Relaxed point defects in Tl2Cu2GeSe4 (Ibam)

Each is one defect in a periodic cell, named by the atoms that it adds and removes. Nearby atoms may have rearranged, and its site needn't be the most stable one. Unless it was free, the lattice is the bulk crystal's, which may come from another functional.

Ge in place of one Cu atom (Cu11Ge7Se24Tl12, charge +3), loosely relaxed in r2SCAN+rVV10:
54
Lattice="0 11.5251 0 8.1169 5.7626 -6.8263 -8.1169 5.7626 -6.8263" pbc="T T T"
Se -1.173 10.093 -11.772
Se -1.42 15.962 -11.703
Se 1.423 18.685 -11.716
Se 1.242 13.136 -11.539
Cu -2.641 8.849 -10.306
Ge 0.009 11.433 -10.264
Cu -2.855 14.184 -10.33
Ge 2.698 17.288 -10.33
Cu 2.673 8.807 -10.211
Ge -0.109 14.62 -10.223
Ge -2.767 17.326 -10.16
Cu -0.028 19.887 -10.212
Cu 2.923 14.195 -10.102
Se -4.03 10.176 -8.857
Se -1.31 12.972 -8.908
Se 1.185 10.077 -8.77
Se -3.938 15.785 -8.813
Se 1.363 15.858 -8.81
Se 3.882 18.609 -8.777
Se 4.212 12.893 -8.652
Se -1.459 18.66 -8.748
Tl -6.733 10.12 -7.103
Tl 6.739 7.17 -7.016
Tl -6.661 15.821 -6.971
Tl 3.963 10.101 -6.933
Tl 6.873 13.006 -6.924
Tl -4.071 7.215 -6.815
Tl 1.253 7.23 -6.753
Tl -4.043 12.963 -6.762
Tl 4.164 15.881 -6.754
Tl -1.407 10.044 -6.689
Tl 1.388 12.954 -6.681
Tl -1.392 15.862 -6.551
Se 3.934 7.172 -4.999
Se 1.487 4.358 -4.861
Se 1.234 10.166 -4.904
Se 4.203 12.918 -4.879
Se -4.068 4.431 -4.784
Se -1.482 7.174 -4.82
Se -4.174 10.051 -4.847
Se -1.306 12.946 -4.837
Ge 2.776 5.787 -3.464
Cu 2.654 8.89 -3.492
Cu 0.036 3.098 -3.435
Ge -2.722 5.768 -3.356
Cu 0.026 8.411 -3.399
Cu -2.644 8.895 -3.382
Ge 0.005 11.552 -3.424
Cu -2.798 14.17 -3.372
Cu 2.766 14.216 -3.414
Se -1.471 4.293 -1.97
Se 1.513 7.158 -1.994
Se 1.326 12.913 -1.99
Se -1.206 10.137 -1.944

Ge in place of one Cu atom (Cu11Ge7Se24Tl12, charge +1), relaxed in r2SCAN+rVV10:
54
Lattice="0 11.5251 0 8.1169 5.7626 -6.8263 -8.1169 5.7626 -6.8263" pbc="T T T"
Se -1.601 15.972 -11.892
Se -1.14 10.157 -11.731
Se 1.444 18.619 -11.662
Se 1.06 13.362 -11.351
Cu 2.754 8.883 -10.401
Cu -2.628 8.895 -10.276
Ge -2.829 17.306 -10.314
Cu -0.01 19.93 -10.251
Ge -0.022 11.542 -10.189
Cu -2.858 14.027 -10.156
Ge 2.836 17.312 -10.243
Cu 2.914 14.241 -10.073
Ge -0.373 14.904 -9.862
Se 1.289 10.094 -8.874
Se -1.454 18.593 -8.87
Se 4.064 18.812 -8.901
Se -4.111 10.13 -8.815
Se -3.932 15.817 -8.827
Se -1.473 12.681 -8.707
Se 4.27 12.861 -8.733
Se 1.817 15.973 -8.571
Tl -6.763 10.091 -6.951
Tl 3.945 10.071 -6.951
Tl -6.74 15.78 -6.982
Tl -4.079 7.213 -6.857
Tl 1.341 7.189 -6.921
Tl 6.679 7.177 -6.846
Tl -1.342 9.979 -6.786
Tl 1.396 12.884 -6.834
Tl 6.789 12.956 -6.779
Tl -4.108 12.964 -6.738
Tl 4.254 15.806 -6.715
Tl -1.334 15.853 -6.733
Se -3.989 4.501 -4.952
Se 1.485 4.305 -4.881
Se -1.401 7.13 -4.908
Se 3.894 7.168 -4.938
Se -4.128 10.097 -4.89
Se 1.27 10.163 -4.864
Se -1.207 12.91 -4.936
Se 4.047 13.044 -4.808
Cu -2.664 14.257 -3.595
Cu 0.022 3.081 -3.46
Ge 2.714 5.729 -3.45
Cu -2.638 8.823 -3.507
Ge -2.645 5.748 -3.428
Cu 0.026 8.396 -3.439
Cu 2.636 8.857 -3.408
Ge -0.018 11.529 -3.414
Cu 2.629 14.197 -3.203
Se -1.425 4.308 -1.997
Se 1.439 7.108 -1.989
Se -1.26 10.081 -2.003
Se 1.198 12.861 -1.861

Ge in place of one Tl atom (Cu12Ge7Se24Tl11, charge +1), loosely relaxed in r2SCAN+rVV10:
54
Lattice="0 11.5251 0 8.1169 5.7626 -6.8263 -8.1169 5.7626 -6.8263" pbc="T T T"
Se 1.207 12.916 -11.706
Se -1.495 15.856 -11.724
Se 1.378 18.664 -11.749
Se -1.349 10.177 -11.626
Cu 2.674 8.822 -10.361
Cu 2.705 14.158 -10.279
Cu -0.054 14.597 -10.292
Ge -2.744 17.252 -10.281
Ge 2.58 17.295 -10.252
Cu -0.032 19.941 -10.291
Cu -2.692 8.799 -10.209
Ge -0.014 11.527 -10.197
Cu -2.671 14.171 -10.185
Se 1.248 10.06 -8.815
Se 4.135 12.913 -8.807
Se 1.421 15.816 -8.825
Se -3.981 15.905 -8.754
Se -1.458 18.645 -8.825
Se 3.908 18.653 -8.834
Se -4.133 10.141 -8.725
Se -1.254 12.905 -8.72
Tl -3.935 7.018 -6.895
Tl 4.021 10.062 -6.912
Tl -4.113 13.036 -6.872
Tl 4.106 15.87 -6.882
Tl 1.322 7.155 -6.801
Tl 6.698 7.231 -6.789
Ge -5.632 9.432 -6.752
Tl -1.29 10.069 -6.795
Tl 6.825 12.821 -6.827
Tl 1.389 12.919 -6.791
Tl -1.302 15.78 -6.78
Tl -6.844 15.866 -6.77
Se 1.469 4.337 -4.872
Se -3.986 4.391 -4.885
Se -1.496 7.148 -4.907
Se -4.1 10.187 -4.859
Se -1.298 12.923 -4.879
Se 3.918 7.19 -4.75
Se 1.266 10.156 -4.835
Se 4.121 12.967 -4.826
Cu -0.014 8.425 -3.467
Cu 0.007 3.088 -3.45
Ge -2.712 5.739 -3.401
Ge 2.612 5.759 -3.379
Cu -2.706 8.784 -3.435
Ge -0.045 11.538 -3.409
Cu -2.742 14.182 -3.404
Cu 2.642 8.866 -3.329
Cu 2.668 14.157 -3.336
Se -1.45 4.325 -1.981
Se 1.346 7.147 -1.969
Se -1.288 10.081 -1.994
Se 1.175 12.921 -1.922
